Relaxed surfaces of ZrVIr (Amm2)

Miller indices refer to the conventional cell with roughly a = 8.2 Å, b = 5.3 Å, c = 9.2 Å. A slab's termination, or an adsorbate's site, needn't be the most stable one. Unless it was free, the lattice is the bulk crystal's, which may come from another functional.

A (100) slab (8 Ir, 8 V and 8 Zr atoms), relaxed in r2SCAN with the first 12 atoms held:
24
Lattice="5.308 0 0 -2.6672 4.5893 0 0 0 29.8116" pbc="T T F"
Ir 0.008 1.519 6.393
Ir -1.354 3.833 6.402
Ir 1.331 3.819 6.393
Zr 2.684 1.51 7.421
V 0.017 3.044 8.274
Zr -2.649 4.579 8.721
V 2.624 0.042 10.327
Ir 1.322 2.294 10.327
V 3.923 2.299 10.327
Zr 5.302 0.004 11.908
V -0.006 3.058 12.379
Zr 2.666 1.521 12.908
Ir -0.009 1.52 14.389
Ir -1.368 3.842 14.406
Ir 1.322 3.833 14.389
Zr 2.662 1.522 15.9
V -0.008 3.059 16.416
Zr 5.301 0.004 16.889
V 2.632 0.029 18.486
Ir 1.325 2.292 18.451
V 3.939 2.299 18.486
Zr 5.298 0.006 19.952
V -0.029 3.071 20.388
Zr 2.685 1.509 20.925

A (100) slab with H added as an adsorbate (1 H, 24 Ir, 24 V and 24 Zr atoms), relaxed in r2SCAN with the first 36 atoms held:
73
Lattice="-0.0263 9.1786 0 -7.9489 -4.5893 0 0 0 29.8116" pbc="T T F"
Ir -7.941 -3.07 6.393
Ir -6.618 -0.77 6.393
Ir -3.995 -0.756 6.402
Ir -5.3 1.519 6.393
Ir -6.662 3.833 6.402
Ir -3.977 3.819 6.393
Ir -1.354 3.833 6.402
Ir -2.659 6.109 6.393
Ir -1.336 8.408 6.393
Zr -7.932 1.51 7.421
Zr -2.624 1.51 7.421
Zr -5.291 6.099 7.421
V -7.931 -1.545 8.274
V -5.291 3.044 8.274
V -2.65 7.634 8.274
Zr -5.29 -0.01 8.721
Zr -7.958 4.579 8.721
Zr -2.649 4.579 8.721
Ir -6.627 -2.295 10.327
V -4.026 -2.29 10.327
V -2.684 0.042 10.327
V -6.693 2.299 10.327
Ir -3.986 2.294 10.327
V -1.385 2.299 10.327
V -5.351 4.632 10.327
V -0.043 4.632 10.327
Ir -1.346 6.883 10.327
Zr -5.314 0.004 11.908
Zr -0.006 0.004 11.908
Zr -2.674 4.593 11.908
V -7.955 -1.531 12.379
V -5.314 3.058 12.379
V -2.674 7.647 12.379
Zr -7.951 1.521 12.908
Zr -2.643 1.521 12.908
Zr -5.31 6.11 12.908
Ir -6.625 -0.76 14.39
Ir -1.317 -0.76 14.389
Ir -4.006 -0.744 14.408
Ir -5.323 1.52 14.387
Ir -0.013 1.52 14.391
Ir -6.673 3.845 14.402
Ir -3.984 3.829 14.387
Ir -1.366 3.843 14.408
Ir -2.682 6.109 14.389
Zr -7.953 1.52 15.897
Zr -2.651 1.525 15.904
Zr -5.317 6.108 15.903
V -7.956 -1.531 16.417
V -5.315 3.062 16.416
V -2.675 7.645 16.416
Zr -5.317 0.006 16.892
Zr -0.008 0.003 16.889
Zr -2.676 4.597 16.896
Ir -6.626 -2.287 18.467
V -4.007 -2.285 18.492
V -2.67 0.033 18.486
V -6.684 2.302 18.465
Ir -3.994 2.298 18.457
V -1.385 2.304 18.488
V -5.348 4.613 18.467
V -0.026 4.63 18.483
Ir -1.338 6.879 18.457
Zr -7.944 -4.586 19.953
Zr -5.313 0.055 19.953
Zr -2.706 4.602 19.992
V -2.648 -1.497 20.386
V -0.045 3.092 20.38
V -5.291 3.115 20.453
Zr -7.869 1.537 20.928
Zr -2.586 1.467 20.919
Zr -5.307 6.094 20.9
H -4.237 4.292 21.478

A (100) slab with H added as an adsorbate (1 H, 24 Ir, 24 V and 24 Zr atoms), relaxed in r2SCAN with the first 36 atoms held:
73
Lattice="-0.0263 9.1786 0 -7.9489 -4.5893 0 0 0 29.8116" pbc="T T F"
Ir -7.941 -3.07 6.393
Ir -6.618 -0.77 6.393
Ir -3.995 -0.756 6.402
Ir -5.3 1.519 6.393
Ir -6.662 3.833 6.402
Ir -3.977 3.819 6.393
Ir -1.354 3.833 6.402
Ir -2.659 6.109 6.393
Ir -1.336 8.408 6.393
Zr -7.932 1.51 7.421
Zr -2.624 1.51 7.421
Zr -5.291 6.099 7.421
V -7.931 -1.545 8.274
V -5.291 3.044 8.274
V -2.65 7.634 8.274
Zr -5.29 -0.01 8.721
Zr -7.958 4.579 8.721
Zr -2.649 4.579 8.721
Ir -6.627 -2.295 10.327
V -4.026 -2.29 10.327
V -2.684 0.042 10.327
V -6.693 2.299 10.327
Ir -3.986 2.294 10.327
V -1.385 2.299 10.327
V -5.351 4.632 10.327
V -0.043 4.632 10.327
Ir -1.346 6.883 10.327
Zr -5.314 0.004 11.908
Zr -0.006 0.004 11.908
Zr -2.674 4.593 11.908
V -7.955 -1.531 12.379
V -5.314 3.058 12.379
V -2.674 7.647 12.379
Zr -7.951 1.521 12.908
Zr -2.643 1.521 12.908
Zr -5.31 6.11 12.908
Ir -6.625 -0.757 14.387
Ir -1.317 -0.757 14.391
Ir -4.007 -0.748 14.406
Ir -5.316 1.519 14.391
Ir -0.008 1.519 14.387
Ir -6.675 3.841 14.406
Ir -3.984 3.833 14.388
Ir -1.366 3.84 14.401
Ir -2.675 6.108 14.388
Zr -7.951 1.517 15.904
Zr -2.64 1.523 15.904
Zr -5.311 6.111 15.893
V -7.951 -1.534 16.42
V -5.312 3.058 16.416
V -2.672 7.646 16.416
Zr -5.309 0.007 16.893
Zr -0.006 -0.003 16.893
Zr -2.673 4.593 16.888
Ir -6.611 -2.305 18.444
V -4.011 -2.29 18.484
V -2.677 0.026 18.502
V -6.676 2.301 18.502
Ir -3.976 2.294 18.455
V -1.35 2.287 18.473
V -5.344 4.619 18.484
V -0.015 4.607 18.473
Ir -1.341 6.874 18.455
Zr -5.324 -0.006 19.96
Zr -0.003 0.016 19.96
Zr -2.657 4.583 19.977
V -2.673 -1.54 20.383
V -5.32 3.085 20.383
V -0.081 3.101 20.415
Zr -7.958 1.467 20.915
Zr -2.6 1.554 20.915
Zr -5.294 6.101 20.918
H -1.385 3.851 21.523
